Relaxed structures: LaSH

In LaSH, every La atom was replaced by Ga or In. Each began in the structure of LaSH, and the atoms and the lattice relaxed within its symmetry.

LaSH (P-6m2), relaxed in SG4 (VASP):
{"group": "P-6m2", "cell": {"a": 3.955, "c": 3.867}, "sites": [["H", "1a", 0, 0, 0], ["La", "1e", "2/3", "1/3", 0], ["S", "1d", "1/3", "2/3", 0.5]]}

LaSH (P-6m2), relaxed in rSCAN (GPAW):
{"group": "P-6m2", "cell": {"a": 4.009, "c": 3.955}, "sites": [["H", "1a", 0, 0, 0], ["La", "1e", "2/3", "1/3", 0], ["S", "1d", "1/3", "2/3", 0.5]]}

LaSH (P-6m2), relaxed in HISS (our DFT code):
{"group": "P-6m2", "cell": {"a": 3.998, "c": 3.944}, "sites": [["H", "1a", 0, 0, 0], ["La", "1e", "2/3", "1/3", 0], ["S", "1d", "1/3", "2/3", 0.5]]}

GaSH (P-6m2), unstable to distortion according to a learned potential, relaxed in PBEsol (Quantum ESPRESSO):
{"group": "P-6m2", "cell": {"a": 3.383, "c": 3.572}, "sites": [["Ga", "1e", "2/3", "1/3", 0], ["H", "1a", 0, 0, 0], ["S", "1d", "1/3", "2/3", 0.5]]}

GaSH (P-6m2), unstable to distortion according to a learned potential, relaxed in SG4 (VASP):
{"group": "P-6m2", "cell": {"a": 3.368, "c": 3.557}, "sites": [["Ga", "1e", "2/3", "1/3", 0], ["H", "1a", 0, 0, 0], ["S", "1d", "1/3", "2/3", 0.5]]}

GaSH (P-6m2), unstable to distortion according to a learned potential, relaxed in WC (GPAW):
{"group": "P-6m2", "cell": {"a": 3.399, "c": 3.568}, "sites": [["Ga", "1e", "2/3", "1/3", 0], ["H", "1a", 0, 0, 0], ["S", "1d", "1/3", "2/3", 0.5]]}

GaSH (P-6m2), unstable to distortion according to a learned potential, relaxed in rSCAN (GPAW):
{"group": "P-6m2", "cell": {"a": 3.394, "c": 3.58}, "sites": [["Ga", "1e", "2/3", "1/3", 0], ["H", "1a", 0, 0, 0], ["S", "1d", "1/3", "2/3", 0.5]]}

GaSH (P-6m2), unstable to distortion according to a learned potential, relaxed in HSE06 (VASP):
{"group": "P-6m2", "cell": {"a": 3.385, "c": 3.588}, "sites": [["Ga", "1e", "2/3", "1/3", 0], ["H", "1a", 0, 0, 0], ["S", "1d", "1/3", "2/3", 0.5]]}

GaSH (P-6m2), unstable to distortion according to a learned potential, relaxed in HISS (our DFT code):
{"group": "P-6m2", "cell": {"a": 3.367, "c": 3.567}, "sites": [["Ga", "1e", "2/3", "1/3", 0], ["H", "1a", 0, 0, 0], ["S", "1d", "1/3", "2/3", 0.5]]}

InSH (P-6m2), unstable to distortion according to a learned potential, relaxed in SG4 (VASP):
{"group": "P-6m2", "cell": {"a": 3.604, "c": 3.766}, "sites": [["H", "1a", 0, 0, 0], ["In", "1e", "2/3", "1/3", 0], ["S", "1d", "1/3", "2/3", 0.5]]}

InSH (P-6m2), unstable to distortion according to a learned potential, relaxed in rSCAN (GPAW):
{"group": "P-6m2", "cell": {"a": 3.628, "c": 3.802}, "sites": [["H", "1a", 0, 0, 0], ["In", "1e", "2/3", "1/3", 0], ["S", "1d", "1/3", "2/3", 0.5]]}

InSH (P-6m2), unstable to distortion according to a learned potential, relaxed in HSE06 (VASP):
{"group": "P-6m2", "cell": {"a": 3.62, "c": 3.788}, "sites": [["H", "1a", 0, 0, 0], ["In", "1e", "2/3", "1/3", 0], ["S", "1d", "1/3", "2/3", 0.5]]}

InSH (P-6m2), unstable to distortion according to a learned potential, relaxed in HISS (our DFT code):
{"group": "P-6m2", "cell": {"a": 3.602, "c": 3.773}, "sites": [["H", "1a", 0, 0, 0], ["In", "1e", "2/3", "1/3", 0], ["S", "1d", "1/3", "2/3", 0.5]]}

InSH (P-6m2), held on the lattice of LaSH, relaxed in r2SCAN (our DFT code):
{"group": "P-6m2", "cell": {"a": 4.012, "c": 3.96}, "sites": [["H", "1a", 0, 0, 0], ["In", "1e", "2/3", "1/3", 0], ["S", "1d", "1/3", "2/3", 0.5]]}

InSH (P-6m2), held on the lattice of LaSH, relaxed in PBEsol (Quantum ESPRESSO):
{"group": "P-6m2", "cell": {"a": 3.962, "c": 3.879}, "sites": [["H", "1a", 0, 0, 0], ["In", "1e", "2/3", "1/3", 0], ["S", "1d", "1/3", "2/3", 0.5]]}

InSH (P-6m2), held on the lattice of LaSH, relaxed in SG4 (VASP):
{"group": "P-6m2", "cell": {"a": 3.955, "c": 3.867}, "sites": [["H", "1a", 0, 0, 0], ["In", "1e", "2/3", "1/3", 0], ["S", "1d", "1/3", "2/3", 0.5]]}

InSH (P-6m2), held on the lattice of LaSH, relaxed in WC (GPAW):
{"group": "P-6m2", "cell": {"a": 3.968, "c": 3.888}, "sites": [["H", "1a", 0, 0, 0], ["In", "1e", "2/3", "1/3", 0], ["S", "1d", "1/3", "2/3", 0.5]]}

InSH (P-6m2), held on the lattice of LaSH, relaxed in rSCAN (GPAW):
{"group": "P-6m2", "cell": {"a": 4.009, "c": 3.955}, "sites": [["H", "1a", 0, 0, 0], ["In", "1e", "2/3", "1/3", 0], ["S", "1d", "1/3", "2/3", 0.5]]}

InSH (P-6m2), held on the lattice of LaSH, relaxed in HSE06 (VASP):
{"group": "P-6m2", "cell": {"a": 3.994, "c": 3.935}, "sites": [["H", "1a", 0, 0, 0], ["In", "1e", "2/3", "1/3", 0], ["S", "1d", "1/3", "2/3", 0.5]]}

InSH (P-6m2), held on the lattice of LaSH, relaxed in HISS (our DFT code):
{"group": "P-6m2", "cell": {"a": 3.998, "c": 3.944}, "sites": [["H", "1a", 0, 0, 0], ["In", "1e", "2/3", "1/3", 0], ["S", "1d", "1/3", "2/3", 0.5]]}
